Relaxed structures from a DFT study of these cases:
- an O vacancy with added N near the interface of amorphous Al2O3 on amorphous InGaZnO4
- an O vacancy near the interface of amorphous Al2O3 on amorphous InGaZnO4

They can include metastable forms and reference structures, such as a clean host or a free molecule. Learned potentials proposed many of the starting structures, and made any amorphous part.

A periodic cell (Al52Ga20In20NO157Zn20, charge +3), relaxed in r2SCAN:
270
Lattice="11 0 0 0 11 0 0 0 25.6374" pbc="T T T"
Ga 8.306 3.719 0.336
In 3.604 7.064 0.309
O 7.653 9.484 0.317
O 0.398 9.914 0.269
In 2.514 3.861 0.548
Zn 7.036 0.285 0.619
Zn 3.582 0.853 0.573
O 5.745 7.169 0.827
O 1.558 7.659 0.894
In 10.984 6.154 1.048
O 8.99 5.279 1.108
In 9.505 9.077 1.064
Ga 5.772 5.272 1.206
O 5.965 3.264 1.29
O 3.881 5.294 1.314
Zn 10.911 2.883 1.644
O 0.426 1 1.726
O 9.017 2.608 1.674
Zn 1.706 9.508 1.719
O 3.041 2.158 1.792
O 0.919 4.454 2.108
O 6.113 0.311 2.326
O 3.969 8.342 2.406
O 9.764 7.446 2.49
N 3.558 9.482 2.588
O 9.022 10.448 2.597
Ga 6.047 2.09 2.656
O 6.444 5.582 3.007
Zn 8.611 5.705 3.003
Ga 10.58 0.232 3.136
O 0.613 9.627 3.385
O 1.265 6.74 3.542
Ga 2.92 1.966 3.6
Zn 8.97 2.732 3.606
O 4.709 2.567 3.898
Ga 1.421 4.884 3.858
Ga 10.868 7.89 3.885
In 7.496 10.757 4.043
O 7.287 1.997 4.06
Zn 5.139 4.569 4.106
O 6.108 9.17 4.229
O 9.504 4.439 4.284
Zn 3.008 7.026 4.346
O 1.702 3.064 4.359
O 3.336 5.169 4.415
O 10.274 1.368 4.548
In 6.296 7.199 4.466
O 2.781 0.46 4.683
In 4.474 10.249 4.887
O 8.178 6.784 5.097
Zn 1.509 9.855 5.11
O 3.066 8.646 5.224
Ga 5.748 2.3 5.552
Zn 0.091 3.05 5.585
O 6.296 4.079 5.636
O 6.086 0.478 5.699
O 10.819 8.163 5.672
O 8.685 10.127 5.695
O 0.952 5.026 5.766
In 8.496 4.837 6.071
O 5.082 6.669 6.086
In 2.792 4.078 6.317
O 4.078 2.321 6.502
In 9.871 0.583 6.628
In 8.848 8.214 6.693
O 0.885 10.693 6.743
Zn 0.398 6.56 6.761
Zn 2.539 1.01 6.881
O 9.576 2.748 6.892
O 1.391 2.641 7.115
In 3.895 7.97 7.144
O 4.271 10.11 7.146
Zn 5.731 5.271 7.413
O 9.585 6.231 7.418
O 1.801 7.634 7.681
In 6.534 10.728 7.655
O 7.088 8.691 7.797
O 7.502 4.507 7.889
O 3.988 4.489 7.96
Ga 0.863 9.273 7.953
O 8.478 0.453 8.235
O 6.069 1.868 8.403
Ga 4.375 2.67 8.445
In 8.076 2.593 8.541
O 10.15 8.888 8.483
In 0.284 3.101 8.819
O 3.294 1.086 8.861
Zn 8.663 5.537 9.075
Ga 3.91 10.218 9.065
O 10.97 1.048 9.194
O 5.841 6.122 9.236
O 4.203 8.319 9.174
O 1.989 9.749 9.358
O 9.514 3.818 9.664
Zn 2.215 7.657 9.746
In 6.338 8.125 9.694
O 5.701 10.439 9.701
Zn 1.653 0.566 9.972
O 1.722 3.906 10.033
Ga 9.973 7.91 10.094
O 8.309 7.058 10.228
In 9.425 0.188 10.29
O 4.539 3.355 10.298
Ga 4.679 5.256 10.335
O 0.463 6.924 10.426
Zn 6.03 1.298 10.461
O 7.936 1.703 10.548
O 3.174 6.348 10.793
Ga 2.912 3.002 11.201
O 9.706 9.36 11.227
O 2.184 1.378 11.592
In 1.2 5.299 11.642
In 9.158 2.953 11.727
O 3.367 9.32 11.809
O 5.886 8.479 11.935
O 5.432 5.902 12.003
Zn 7.514 6.328 12.001
Ga 4.216 7.487 11.97
O 10.119 0.968 12.211
O 5.209 1.205 12.187
O 0.021 3.552 12.311
O 8.171 4.619 12.439
Zn 4.942 10.325 12.374
O 2.833 4.169 12.585
Ga 0.849 1.256 12.855
Ga 9.774 8.966 13.037
O 8.278 7.8 13.212
Ga 2.239 9.093 13.271
Zn 4.371 4.864 13.43
O 0.495 8.262 13.379
O 3.218 7.337 13.483
Ga 5.974 1.982 13.636
O 0.461 5.582 13.615
O 7.856 2.152 13.669
Ga 6.66 8.467 13.766
O 1.456 10.751 13.779
O 5.9 3.787 13.956
Al 10.995 3.948 14.109
Al 7.723 4.082 14.06
O 6.2 10.213 14.056
O 0.549 2.214 14.392
O 9.494 10.039 14.501
Al 0.576 6.966 14.61
In 9.342 1.146 14.833
O 9.353 3.775 14.887
O 7.416 5.609 15.022
O 2.996 9.228 15.086
O 5.679 7.63 15.204
O 5.322 1.473 15.341
O 4.087 5.682 15.31
Al 3.567 7.503 15.296
Al 1.815 10.459 15.53
O 10.149 7.275 15.579
O 2.995 3.347 15.738
O 1.913 6.736 15.691
Al 6.159 10.951 15.666
Al 5.779 5.725 15.818
O 0.627 4.207 15.945
Al 2.404 5.011 16.023
Al 8.593 6.524 16.038
Al 9.767 9.026 15.968
Al 1.317 2.466 16.091
O 7.816 0.33 16.208
O 2.17 0.955 16.297
O 8.126 8.303 16.29
Al 4.547 2.766 16.366
O 0.383 9.713 16.36
O 10.437 1.869 16.622
Al 9.734 3.589 16.712
O 5.69 4.125 16.747
O 5.472 9.782 16.792
Al 6.459 8.245 16.887
O 8.889 5.18 17.193
O 8.019 2.852 17.254
O 6.618 6.42 17.346
O 3.891 7.662 17.257
Al 7.212 4.366 17.624
Al 7.889 1.191 17.752
O 2.436 5.189 17.794
Al 4.121 9.303 17.823
O 2.685 10.182 17.799
O 4.232 1.964 17.897
O 1.488 2.588 18.042
Al 2.577 1.052 18.147
Al 0.921 9.617 18.083
Al 2.655 6.854 18.286
O 10.275 3.549 18.521
O 1.315 7.955 18.524
O 6.435 0.625 18.585
Al 10.803 1.792 18.643
O 10.148 9.128 18.616
Al 1.14 4.29 18.689
O 6.7 8.541 18.665
O 0.799 0.238 18.845
O 9.209 0.808 18.849
O 0.118 5.746 18.999
Al 7.175 6.827 19.117
Al 9.42 5.072 19.23
O 7.399 4.784 19.337
O 8.91 6.856 19.286
Al 10.656 7.465 19.269
Al 5.046 1.597 19.462
O 4.576 9.36 19.646
Al 6.338 10.111 19.588
Al 9.346 10.259 19.71
O 3.324 0.94 19.895
O 3.435 6.695 19.877
O 1.936 4.202 20.342
O 5.941 6.472 20.358
O 0.394 1.953 20.459
O 5.904 2.867 20.487
O 7.823 9.935 20.53
Al 0.859 0.23 20.732
Al 4.757 7.771 20.692
O 5.574 0.374 20.838
Al 6.117 4.695 20.812
O 2 9.826 20.855
Al 3.712 10.505 20.916
O 9.67 4.761 20.971
O 0.009 7.548 21.008
Al 2.904 5.504 21.07
O 10.299 10.459 21.131
Al 1.29 3.004 21.479
Al 1.587 8.201 21.747
Al 6.562 1.704 21.817
O 4.35 4.68 21.761
Al 10.97 5.834 21.787
O 3.483 8.202 21.899
O 5.908 8.627 21.989
O 1.727 6.301 22.109
Al 7.421 9.556 22.213
O 8.213 2.416 22.272
Al 8.8 4.278 22.437
O 7.098 4.943 22.367
O 2.678 2.441 22.522
O 0.934 0.488 22.57
O 0.415 3.998 22.61
O 3.878 10.894 22.775
Al 10.501 10.262 22.889
O 6.967 0.15 22.998
Al 4.104 3.379 22.955
O 8.953 9.092 23.033
O 9.73 5.961 23.119
O 5.569 2.397 23.157
O 0.669 8.894 23.228
Al 2.447 0.819 23.278
Al 4.386 8.239 23.394
Al 6.472 5.832 23.789
Al 9.216 7.485 23.793
Al 5.366 10.949 23.79
Al 8.714 1.765 23.858
O 4.915 6.621 23.929
O 9.331 3.56 24.237
O 9.973 0.541 24.253
Al 0.126 3.948 24.3
O 7.535 7.176 24.304
O 2.902 8.357 24.523
O 5.409 9.295 24.481
O 4.033 3.456 24.749
Al 1.091 8.47 24.9
O 2.184 0.544 24.977
Al 5.756 2.75 25.049
O 6.627 4.596 25.109
O 7.517 1.999 25.173
O 1.074 5.161 25.155
O 10.282 7.697 25.217
O 5.233 0.914 25.289
O 0.625 2.603 25.355
Al 6.565 8.256 25.354
Al 0.458 0.755 25.518

A periodic cell (Al52Ga20In20NO157Zn20, charge +2, net moment 1 μB), relaxed in r2SCAN:
270
Lattice="11 0 0 0 11 0 0 0 25.6374" pbc="T T T"
Ga 8.284 3.687 0.341
O 7.553 9.428 0.307
O 0.332 9.892 0.293
In 2.504 3.82 0.526
Zn 3.598 0.709 0.633
Zn 6.936 0.217 0.682
In 3.463 7.095 0.68
O 5.666 7.091 0.711
O 1.395 7.638 0.995
O 8.913 5.283 1.105
In 10.896 6.109 1.095
In 9.421 9.062 1.075
Ga 5.746 5.234 1.163
O 5.985 3.24 1.267
O 3.859 5.208 1.377
O 0.43 0.986 1.746
O 9.044 2.62 1.682
Zn 10.938 2.877 1.673
O 3.057 2.127 1.751
Zn 1.598 9.503 1.787
O 0.905 4.468 2.153
O 5.962 0.332 2.396
N 3.45 9.539 2.443
O 9.677 7.467 2.525
O 3.823 8.224 2.482
O 8.948 10.523 2.541
Ga 6.026 2.127 2.678
O 6.398 5.602 2.984
Zn 8.524 5.721 3.005
Ga 10.523 0.253 3.142
O 0.509 9.649 3.457
Ga 2.906 2.027 3.56
Zn 8.969 2.771 3.617
O 1.179 6.773 3.611
O 4.687 2.647 3.887
Ga 1.403 4.94 3.916
Ga 10.774 7.915 3.943
O 7.287 2.005 4.053
Zn 5.076 4.635 4.131
Zn 3.004 7.19 4.142
O 6.211 9.151 4.098
In 7.534 10.794 4.115
O 9.444 4.491 4.274
In 4.508 10.287 4.271
O 1.717 3.113 4.362
O 3.296 5.297 4.468
In 6.27 7.201 4.495
O 2.83 0.508 4.598
O 10.246 1.396 4.552
O 8.149 6.809 5.142
Zn 1.597 9.951 5.065
O 3.171 8.773 5.161
Ga 5.712 2.307 5.54
O 5.98 0.447 5.612
Zn 0.143 2.978 5.608
O 6.271 4.094 5.623
O 10.753 8.142 5.73
O 8.738 10.148 5.704
O 0.901 4.988 5.824
In 8.49 4.867 6.084
O 5.11 6.736 6.15
In 2.781 4.098 6.347
O 4.087 2.357 6.524
In 9.904 0.572 6.713
In 8.813 8.236 6.733
O 0.916 10.689 6.724
Zn 0.381 6.563 6.773
Zn 2.719 0.906 6.907
O 9.623 2.747 6.934
O 1.449 2.574 7.12
In 3.91 8.145 7.063
O 4.142 10.279 7.286
Zn 5.716 5.311 7.431
O 9.561 6.245 7.461
O 1.817 7.666 7.638
In 6.389 10.771 7.634
O 7.023 8.745 7.777
O 7.483 4.495 7.883
Ga 0.867 9.279 7.937
O 3.982 4.516 7.993
O 8.393 0.448 8.221
O 6.039 1.873 8.412
In 8.057 2.585 8.539
Ga 4.352 2.699 8.475
O 10.143 8.926 8.495
In 0.265 3.105 8.762
O 3.29 1.155 8.988
O 10.9 1.037 9.124
Zn 8.628 5.533 9.094
O 4.191 8.312 9.146
Ga 3.858 10.223 9.19
O 5.886 6.116 9.28
O 1.944 9.76 9.393
O 9.5 3.813 9.659
Zn 2.236 7.613 9.675
In 6.318 8.146 9.682
O 5.674 10.437 9.77
Zn 1.585 0.606 9.936
O 1.697 3.894 10.014
Ga 9.983 7.919 10.091
O 8.309 7.082 10.228
In 9.383 0.177 10.275
O 4.55 3.371 10.326
Ga 4.69 5.262 10.352
O 0.471 6.921 10.395
Zn 6.004 1.319 10.469
O 7.917 1.707 10.557
O 3.178 6.35 10.793
Ga 2.897 2.989 11.178
O 9.704 9.364 11.234
O 2.147 1.377 11.576
In 1.201 5.301 11.623
In 9.157 2.961 11.712
O 3.394 9.333 11.799
O 5.425 5.903 12.028
Zn 7.508 6.342 11.992
Ga 4.219 7.488 11.974
O 5.901 8.466 11.953
O 10.125 0.979 12.181
O 5.209 1.212 12.209
O 10.997 3.596 12.303
O 8.156 4.624 12.433
Zn 4.991 10.321 12.356
O 2.829 4.16 12.567
Ga 0.845 1.245 12.859
Ga 9.78 8.972 13.045
O 8.293 7.797 13.229
Ga 2.259 9.113 13.263
Zn 4.364 4.843 13.432
O 0.508 8.281 13.376
O 3.218 7.354 13.485
Ga 5.986 1.982 13.649
O 0.5 5.6 13.614
O 7.869 2.158 13.688
Ga 6.673 8.461 13.782
O 1.472 10.759 13.792
O 5.906 3.786 13.971
Al 0.008 3.97 14.098
Al 7.73 4.09 14.06
O 6.235 10.216 14.061
O 0.582 2.248 14.369
O 9.501 10.046 14.514
Al 0.603 6.985 14.607
In 9.338 1.15 14.862
O 9.369 3.798 14.887
O 7.426 5.614 15.029
O 3.036 9.246 15.073
O 5.697 7.63 15.219
O 4.1 5.694 15.307
Al 3.59 7.519 15.298
O 5.339 1.469 15.354
Al 1.857 10.467 15.544
O 10.167 7.282 15.573
O 3.021 3.366 15.744
O 1.932 6.761 15.701
Al 6.18 10.944 15.674
Al 5.791 5.738 15.827
O 0.654 4.229 15.944
Al 2.425 5.032 16.028
Al 8.613 6.526 16.034
Al 9.785 9.03 15.981
Al 1.337 2.489 16.069
O 7.826 0.332 16.235
O 2.192 0.983 16.281
O 8.148 8.299 16.312
O 0.409 9.717 16.346
Al 4.567 2.769 16.372
O 10.476 1.892 16.596
Al 9.746 3.594 16.709
O 5.703 4.131 16.753
O 5.501 9.772 16.793
Al 6.486 8.247 16.931
O 8.902 5.184 17.192
O 8.028 2.842 17.261
O 3.912 7.676 17.262
O 6.631 6.417 17.363
Al 7.231 4.366 17.622
O 2.695 10.191 17.734
Al 7.867 1.18 17.794
O 2.467 5.206 17.804
Al 4.143 9.325 17.824
O 4.261 1.952 17.899
O 1.514 2.601 18.04
Al 2.601 1.061 18.132
Al 0.947 9.616 18.062
Al 2.683 6.874 18.299
O 10.303 3.558 18.511
O 1.34 7.97 18.534
O 6.444 0.561 18.644
Al 10.844 1.81 18.631
O 10.167 9.128 18.583
Al 1.15 4.31 18.675
O 6.716 8.518 18.715
O 0.826 0.233 18.836
O 9.27 0.853 18.805
O 0.122 5.766 18.946
Al 9.441 5.076 19.228
Al 7.186 6.807 19.15
O 7.437 4.771 19.336
O 8.925 6.857 19.325
Al 10.673 7.472 19.272
Al 5.076 1.548 19.461
O 4.529 9.37 19.617
Al 9.445 10.325 19.668
Al 6.349 10.006 19.766
O 3.314 0.927 19.889
O 3.432 6.733 19.908
O 1.909 4.236 20.351
O 5.923 6.41 20.351
O 0.43 1.948 20.454
O 5.95 2.831 20.466
O 7.95 10.164 20.51
Al 0.934 0.231 20.724
Al 4.811 7.788 20.681
Al 6.133 4.649 20.794
O 5.542 0.377 20.882
O 2.038 9.798 20.866
Al 3.736 10.502 20.931
O 9.73 4.734 20.96
O 0.061 7.517 21.009
Al 2.938 5.499 21.068
O 10.397 10.418 21.107
Al 1.303 3.009 21.484
O 6.139 8.783 21.502
O 4.36 4.612 21.706
Al 1.625 8.195 21.749
Al 6.577 1.681 21.816
Al 0.019 5.813 21.805
O 3.585 8.239 21.956
O 1.789 6.307 22.142
Al 7.55 9.616 22.133
O 8.243 2.366 22.272
O 7.149 4.882 22.323
Al 8.841 4.221 22.41
O 2.681 2.451 22.537
O 0.969 0.489 22.568
O 0.432 3.992 22.631
O 3.862 10.915 22.779
Al 10.567 10.256 22.876
O 6.986 0.119 23.014
Al 4.125 3.368 22.954
O 9.011 9.081 23.004
O 9.757 5.943 23.11
O 5.598 2.398 23.154
Al 2.459 0.836 23.316
O 0.72 8.879 23.258
Al 4.172 7.999 23.561
Al 6.51 5.754 23.738
O 4.949 6.471 23.744
Al 5.359 10.844 23.744
Al 9.213 7.463 23.762
Al 8.704 1.715 23.873
O 9.994 0.519 24.242
O 9.327 3.524 24.241
O 7.531 7.14 24.239
Al 0.111 3.924 24.32
O 5.37 9.144 24.302
O 4.043 3.411 24.75
O 2.815 8.163 24.67
O 2.181 0.498 25.006
Al 5.759 2.686 25.031
Al 0.996 8.41 24.961
O 6.641 4.544 25.079
O 7.513 1.939 25.197
O 1.025 5.142 25.196
O 10.22 7.679 25.22
O 5.225 0.808 25.261
Al 6.519 8.181 25.276
O 0.635 2.577 25.362
Al 0.454 0.727 25.538

A periodic cell (Al52Ga20In20NO157Zn20, charge +1, net moment 2 μB), relaxed in r2SCAN:
270
Lattice="11 0 0 0 11 0 0 0 25.6374" pbc="T T T"
O 7.566 9.47 0.229
O 0.293 9.91 0.25
Ga 8.301 3.737 0.308
In 2.542 3.907 0.498
O 5.685 7.148 0.644
Zn 7.008 0.268 0.721
Zn 3.571 0.621 0.687
In 9.411 9.1 1.038
Ga 5.716 5.26 1.068
O 8.929 5.336 1.073
In 3.553 7.353 1.08
O 1.4 7.687 1.137
O 5.881 3.234 1.177
In 10.913 6.134 1.156
O 3.855 5.296 1.354
O 9.073 2.677 1.631
O 0.38 0.992 1.736
O 3.054 2.227 1.718
Zn 10.981 2.905 1.662
Zn 1.447 9.558 1.867
N 3.208 10.192 1.892
O 0.898 4.503 2.186
O 5.942 0.338 2.397
O 8.77 10.62 2.428
O 9.618 7.544 2.514
Ga 5.84 2.159 2.602
O 6.374 5.576 2.864
Zn 8.42 5.825 2.935
O 4.24 7.746 3.05
Ga 10.335 0.32 3.066
Ga 2.837 2.041 3.521
Zn 8.884 2.919 3.534
O 0.332 9.729 3.496
O 1.011 6.738 3.724
In 4.212 9.939 3.69
O 7.168 2.197 3.889
O 4.6 2.709 3.897
Zn 4.938 4.722 3.952
Ga 1.284 4.897 3.99
Ga 10.668 7.978 3.976
In 7.347 10.948 4.112
O 9.369 4.617 4.25
Zn 2.836 7.14 4.255
In 5.999 7.341 4.261
O 1.575 3.045 4.354
O 10.092 1.483 4.474
O 5.992 9.401 4.534
O 2.887 0.514 4.563
O 3.169 5.215 4.573
O 7.9 6.938 4.981
Zn 1.486 10.161 5.038
O 2.892 8.845 5.143
O 8.729 10.079 5.441
Ga 5.765 2.5 5.489
O 6.155 4.325 5.521
Zn 0.161 2.957 5.706
O 10.615 8.149 5.775
O 6.556 0.922 5.926
O 0.84 4.947 5.94
In 8.272 5.039 5.946
O 5.01 6.847 6.093
In 9.737 0.565 6.44
In 2.79 4.148 6.438
O 4.19 2.461 6.593
In 8.624 8.265 6.569
O 0.746 10.77 6.724
Zn 2.841 0.972 6.804
Zn 0.253 6.573 6.757
In 3.842 8.299 6.937
O 9.745 2.647 7.039
O 1.545 2.565 7.2
Zn 5.643 5.412 7.324
O 4.146 10.413 7.252
O 9.363 6.336 7.393
O 1.708 7.721 7.614
In 6.336 10.836 7.638
O 7.421 4.425 7.766
O 7.026 8.836 7.794
Ga 0.785 9.339 7.895
O 8.415 0.435 8.097
O 3.993 4.576 8.119
In 8.069 2.558 8.486
O 6.06 1.894 8.65
Ga 4.387 2.716 8.556
O 10.092 9.074 8.637
In 0.225 3.061 8.792
Zn 8.475 5.535 9.016
O 4.167 8.359 9.033
O 3.32 1.184 9.072
O 5.948 6.148 9.212
Ga 3.85 10.277 9.151
O 1.937 9.803 9.334
O 10.918 1.156 9.578
Zn 2.244 7.695 9.585
In 6.286 8.181 9.644
O 9.395 3.814 9.664
O 5.669 10.396 9.777
In 9.354 10.898 9.916
Zn 1.649 0.589 10.054
O 1.601 3.908 10.111
Ga 9.973 7.909 10.134
Ga 4.666 5.292 10.207
O 8.309 7.08 10.227
O 4.505 3.427 10.389
O 0.495 6.961 10.374
Zn 6.079 1.238 10.536
O 8.037 1.442 10.56
O 3.193 6.421 10.715
Ga 2.876 3.017 11.225
O 9.761 9.389 11.294
In 1.341 5.446 11.587
O 2.232 1.377 11.692
In 9.05 2.845 11.671
O 3.378 9.322 11.829
O 5.434 5.911 11.932
Zn 7.502 6.287 11.944
Ga 4.246 7.499 11.941
O 5.903 8.485 11.941
O 5.202 1.209 12.225
O 10.893 3.397 12.372
O 8.167 4.573 12.412
Zn 4.978 10.317 12.38
O 2.819 4.246 12.578
O 10.202 1.166 12.765
Ga 1.05 1.215 13.066
Ga 9.795 8.899 13.069
O 8.296 7.742 13.199
Ga 2.286 9.056 13.316
Zn 4.397 4.91 13.39
O 0.545 8.201 13.364
O 0.421 5.519 13.5
O 3.272 7.28 13.464
Ga 5.93 2.019 13.665
O 7.794 2.157 13.674
Ga 6.692 8.438 13.756
O 1.53 10.68 13.923
O 5.896 3.828 13.985
Al 7.763 4.049 14.049
O 6.244 10.187 14.055
Al 0.077 3.909 14.152
O 1.068 2.456 14.361
O 9.529 9.959 14.531
Al 0.607 6.878 14.564
In 9.312 1.1 14.799
O 9.422 3.695 14.869
O 7.495 5.561 15.031
O 3.121 9.173 15.084
O 5.761 7.592 15.208
O 4.159 5.67 15.338
Al 3.647 7.459 15.299
O 5.346 1.45 15.367
O 1.963 6.695 15.624
O 10.198 7.202 15.551
Al 1.976 10.386 15.678
Al 6.19 10.918 15.663
Al 5.859 5.684 15.823
O 3.103 3.377 15.854
O 0.679 4.249 16.002
Al 9.858 8.961 15.979
Al 1.452 2.489 16.108
Al 2.484 5.021 16.072
Al 8.641 6.481 16.07
O 7.839 0.301 16.206
O 2.279 0.96 16.316
O 8.222 8.262 16.341
Al 4.628 2.744 16.426
O 0.468 9.636 16.381
O 10.562 1.85 16.489
Al 9.811 3.532 16.696
O 5.775 4.093 16.774
O 5.535 9.733 16.786
Al 6.551 8.226 16.924
O 8.946 5.116 17.191
O 8.09 2.773 17.257
O 6.703 6.397 17.345
O 3.948 7.625 17.277
Al 7.303 4.291 17.634
O 2.736 10.116 17.682
Al 7.914 1.112 17.785
O 2.509 5.203 17.841
Al 4.202 9.269 17.848
O 4.319 1.91 17.934
O 1.562 2.574 18.056
Al 0.981 9.557 18.102
Al 2.653 1.022 18.154
Al 2.748 6.852 18.358
O 10.339 3.496 18.504
O 6.499 0.503 18.648
Al 10.905 1.768 18.645
O 1.385 7.917 18.561
O 10.221 9.082 18.626
Al 1.175 4.29 18.673
O 6.769 8.495 18.706
O 0.903 0.199 18.829
O 9.342 0.788 18.763
O 0.133 5.727 18.916
Al 7.222 6.781 19.147
Al 9.473 5.031 19.233
O 7.484 4.725 19.335
O 8.958 6.816 19.33
Al 10.711 7.423 19.297
Al 5.133 1.49 19.48
O 4.565 9.316 19.634
Al 9.488 10.288 19.688
Al 6.394 9.949 19.802
O 3.354 0.86 19.891
O 3.47 6.723 19.966
O 5.959 6.375 20.335
O 0.469 1.913 20.446
O 1.905 4.232 20.36
O 6.001 2.785 20.457
O 7.999 10.165 20.533
Al 0.991 0.194 20.726
Al 6.165 4.61 20.787
Al 4.858 7.747 20.759
O 5.58 0.331 20.886
O 2.072 9.744 20.851
O 9.784 4.694 20.96
O 0.118 7.462 21.026
Al 3.771 10.447 20.963
Al 2.967 5.464 21.088
O 10.455 10.382 21.11
Al 1.316 2.987 21.49
O 6.217 8.755 21.47
O 4.401 4.566 21.651
Al 6.609 1.643 21.828
Al 0.073 5.77 21.835
Al 1.674 8.166 21.783
O 3.625 8.253 22.021
O 1.846 6.278 22.18
Al 7.598 9.605 22.16
O 8.275 2.333 22.256
O 7.197 4.855 22.297
Al 8.873 4.183 22.399
O 1.024 0.472 22.539
O 2.716 2.45 22.498
O 0.469 3.978 22.647
O 3.887 10.925 22.776
Al 4.158 3.363 22.931
Al 10.629 10.245 22.891
O 6.997 0.097 23.023
O 9.076 9.073 23.011
O 5.625 2.392 23.135
O 9.8 5.928 23.111
Al 2.492 0.856 23.313
O 0.796 8.861 23.29
O 5.024 6.444 23.602
Al 6.578 5.757 23.702
Al 4.16 7.925 23.65
Al 9.283 7.453 23.774
Al 5.365 10.836 23.773
Al 8.724 1.716 23.875
O 10.024 0.535 24.203
O 9.33 3.535 24.207
O 7.582 7.155 24.203
Al 0.109 3.954 24.336
O 5.375 9.126 24.267
O 4.062 3.463 24.702
O 2.866 8.082 24.823
O 2.164 0.573 24.974
Al 5.736 2.648 25.022
Al 1.056 8.4 25.023
O 6.689 4.583 25.07
O 7.527 1.95 25.187
O 1.005 5.174 25.216
O 10.279 7.665 25.236
Al 6.557 8.207 25.217
O 5.217 0.828 25.254
O 0.609 2.606 25.364
Al 0.465 0.755 25.524
